Relaxed structures: Pnma Ca2SiO4(010) on P42/nmc ZrO2(100)

1 cell of Ca2SiO4(010) on 3 of ZrO2(100), with [001] along [001]; the film is strained by +2.5% and −3.5% in the plane and +0.4% along its normal. The learned potential PET-MAD placed the film on the substrate, for up to three pairs of terminations. DFT then relaxed up to 6 Å on each side of the interface, with the rest of the substrate held and the rest of the film rigid, and the same atoms of each slab alone.

The interface (24 Ca, 114 O, 12 Si and 33 Zr atoms), relaxed in r2SCAN+rVV10:
183
Lattice="0 5.2012 0 -10.7875 0 0 0 0 53.76" pbc="T T F"
O -8.991 0.977 7.236
O -5.395 0.977 7.236
O -1.799 0.977 7.236
O -8.99 3.428 7.292
O -5.395 3.428 7.292
O -1.799 3.428 7.292
Zr -7.192 2.107 7.576
Zr -3.596 2.107 7.576
Zr 0 2.107 7.576
Zr -8.989 4.759 8.841
Zr -5.393 4.759 8.841
Zr -1.797 4.759 8.841
O -10.786 0.749 9.095
O -7.19 0.749 9.095
O -3.594 0.749 9.095
O -7.193 3.389 9.129
O -3.597 3.389 9.129
O -0.001 3.389 9.129
O -8.992 4.185 10.905
O -5.396 4.185 10.905
O -1.8 4.185 10.905
O -8.989 1.598 11.06
O -5.393 1.598 11.06
O -1.797 1.598 11.06
Zr -10.785 2.546 11.063
Zr -7.189 2.546 11.063
Zr -3.593 2.546 11.063
Zr -8.99 0 12.747
Zr -5.394 0 12.747
Zr -1.798 0 12.747
O -7.192 1.041 12.747
O -3.596 1.041 12.747
O 0 1.041 12.747
O -7.192 3.642 12.747
O -3.596 3.642 12.747
O 0 3.642 12.747
O -8.99 1.559 14.545
O -5.394 1.559 14.545
O -1.798 1.559 14.545
Zr -7.192 2.601 14.545
Zr -3.596 2.601 14.545
Zr 0 2.601 14.545
O -8.99 4.16 14.545
O -5.394 4.16 14.545
O -1.798 4.16 14.545
Zr -8.99 0 16.343
Zr -5.394 0 16.343
Zr -1.798 0 16.343
O -7.192 1.041 16.343
O -3.596 1.041 16.343
O 0 1.041 16.343
O -7.192 3.642 16.343
O -3.596 3.642 16.343
O 0 3.642 16.343
O -8.99 1.559 18.141
O -5.394 1.559 18.141
O -1.798 1.559 18.141
Zr -7.192 2.601 18.141
Zr -3.596 2.601 18.141
Zr 0 2.601 18.141
O -8.99 4.16 18.141
O -5.394 4.16 18.141
O -1.798 4.16 18.141
Zr -8.99 0 19.939
Zr -5.394 0 19.939
Zr -1.798 0 19.939
O -7.192 1.041 19.939
O -3.596 1.041 19.939
O 0 1.041 19.939
O -7.192 3.642 19.939
O -3.596 3.642 19.939
O 0 3.642 19.939
O -8.978 1.622 21.604
O -5.413 1.575 21.744
O -1.802 1.553 21.688
Zr -0.005 2.544 21.663
Zr -7.187 2.594 21.686
Zr -3.598 2.552 21.663
O -1.79 4.152 21.718
O -8.964 4.183 21.789
O -5.416 4.199 21.765
O -10.729 0.936 23.501
O -3.585 0.979 23.52
O -0.051 3.532 23.523
O -3.601 3.611 23.466
O -7.331 0.891 23.576
O -7.099 3.571 23.625
Zr -9.066 4.905 23.734
Zr -1.788 4.957 23.665
Zr -5.34 5.06 23.72
Zr -7.483 2.273 25.115
Zr -3.465 2.422 25.119
O -1.77 1.165 25.192
O -5.465 1.552 25.18
Zr -0.101 2.296 25.203
O -9.097 3.618 25.349
O -1.794 3.687 25.341
O -9.143 1.054 25.535
O -4.883 4.154 25.615
Ca -5.326 0.631 27.115
O -7.393 2.235 27.163
O -3.177 1.66 27.253
O -0.369 1.924 27.541
Ca -9.054 0.818 27.958
Si -1.789 1.25 28.107
O -6.996 4.71 28.329
O -1.649 4.875 28.374
Si -6.955 3.094 28.479
Ca -3.496 3.538 28.585
O -5.474 2.474 28.731
O -2.095 2.046 29.545
O -7.956 2.474 29.616
Ca -0.362 3.514 29.675
Ca -6.275 0.877 30.129
O -9.517 5.147 30.251
O -4.313 4.672 30.351
O -0.986 4.96 31.529
Si -10.317 0.532 31.573
Ca -2.889 0.995 31.565
O -10.424 2.161 31.601
O -5.005 2.276 31.647
Ca -8.415 3.444 31.69
Si -4.965 3.905 31.658
O -6.485 4.547 31.728
O -4.196 4.581 32.928
O -9.582 5.086 32.922
Ca -5.982 0.934 33.3
Ca -0.584 3.536 33.301
O -2.376 1.983 33.681
O -7.766 2.487 33.676
Ca -9.016 0.86 34.995
Si -1.64 1.319 34.995
O -0.148 2.023 34.994
O -5.542 2.434 34.994
Si -7.038 3.144 34.995
Ca -3.626 3.601 34.994
O -6.964 4.774 34.994
O -1.545 4.892 34.994
O -2.375 1.984 36.311
O -7.761 2.488 36.316
Ca -5.977 0.936 36.687
Ca -0.585 3.535 36.688
O -4.194 4.58 37.061
O -9.583 5.086 37.065
Si -10.319 0.55 38.38
Ca -2.944 1.008 38.383
O -10.412 2.179 38.382
O -4.994 2.293 38.382
Ca -8.333 3.469 38.382
Si -4.922 3.924 38.381
O -6.418 4.633 38.379
O -1.023 5.05 38.382
O -4.196 4.581 39.701
O -9.582 5.086 39.695
Ca -5.982 0.934 40.073
Ca -0.584 3.536 40.075
O -7.766 2.487 40.449
O -2.376 1.983 40.454
Ca -8.977 0.874 41.721
Si -1.595 1.343 41.739
O -0.094 2.034 41.713
O -5.599 2.375 41.829
Si -7.053 3.138 41.792
Ca -3.682 3.566 41.76
O -6.976 4.767 41.763
O -1.507 4.917 41.771
O -2.274 2.08 43.036
O -7.873 2.565 43.105
Ca -0.438 3.567 43.365
Ca -6.163 0.832 43.648
O -4.32 4.584 43.696
O -9.434 0.045 43.925
Ca -3.087 0.903 44.772
O -1.051 0.005 44.902
O -4.903 2.156 44.89
Si -4.734 3.742 45.094
Si -10.34 0.638 45.171
Ca -8.287 3.643 45.19
O -10.457 2.276 45.279
O -6.202 4.4 45.422
O -3.391 4.007 46.055
Ca -1.084 3.761 46.528
O -9.881 5.02 46.498

The strained slab of Pnma Ca2SiO4(010) alone (24 Ca, 48 O and 12 Si atoms), relaxed in r2SCAN+rVV10:
84
Lattice="0 5.2012 0 -10.7875 0 0 0 0 33.6" pbc="T T F"
Ca -5.474 1.177 6.96
O -7.473 2.426 6.986
O -3.183 1.416 7.439
O -0.37 1.819 8.056
O -6.898 4.889 8.2
Ca -9.074 1.049 8.294
Si -7.019 3.25 8.314
Si -1.836 1.155 8.398
O -5.521 2.617 8.587
O -1.66 4.77 8.603
Ca -3.476 3.517 8.714
O -7.932 2.66 9.556
O -2.244 1.998 9.796
Ca -0.394 3.441 9.831
Ca -6.134 0.97 10.115
O -9.485 5.184 10.379
O -4.296 4.689 10.452
Si -10.309 0.55 11.693
Ca -2.892 0.98 11.731
O -10.387 2.181 11.724
O -5.07 2.325 11.713
Si -4.981 3.954 11.749
O -0.976 4.986 11.658
Ca -8.38 3.487 11.768
O -6.481 4.652 11.771
O -4.202 4.594 13.039
O -9.588 5.099 13.033
Ca -5.987 0.947 13.411
Ca -0.589 3.549 13.412
O -2.382 1.997 13.791
O -7.772 2.501 13.787
Ca -9.022 0.873 15.106
Si -1.645 1.333 15.106
O -0.154 2.036 15.105
O -5.548 2.447 15.104
Si -7.043 3.158 15.105
Ca -3.632 3.615 15.105
O -6.97 4.787 15.104
O -1.55 4.905 15.105
O -2.381 1.997 16.421
O -7.767 2.501 16.427
Ca -5.982 0.95 16.798
Ca -0.591 3.548 16.799
O -4.199 4.594 17.172
O -9.588 5.099 17.176
Si -10.324 0.563 18.491
Ca -2.949 1.021 18.494
O -10.418 2.192 18.492
O -4.999 2.307 18.493
Ca -8.339 3.482 18.492
Si -4.927 3.938 18.491
O -6.423 4.646 18.49
O -1.028 5.063 18.493
O -4.202 4.594 19.812
O -9.588 5.099 19.806
Ca -5.987 0.947 20.184
Ca -0.589 3.549 20.185
O -2.382 1.997 20.565
O -7.772 2.501 20.56
Ca -8.983 0.887 21.832
O -0.099 2.048 21.824
Si -1.6 1.356 21.85
O -5.604 2.388 21.94
Si -7.058 3.152 21.903
Ca -3.687 3.58 21.871
O -6.981 4.78 21.874
O -1.513 4.931 21.882
O -2.279 2.093 23.147
O -7.879 2.578 23.216
Ca -0.443 3.58 23.476
Ca -6.168 0.845 23.759
O -4.325 4.597 23.806
O -9.44 0.059 24.036
Ca -3.092 0.916 24.883
O -1.057 0.019 25.013
O -4.909 2.169 25.001
Si -4.739 3.755 25.205
Si -10.346 0.651 25.282
Ca -8.293 3.657 25.301
O -10.463 2.29 25.39
O -6.207 4.414 25.533
O -3.396 4.02 26.166
Ca -1.09 3.775 26.638
O -9.886 5.033 26.609
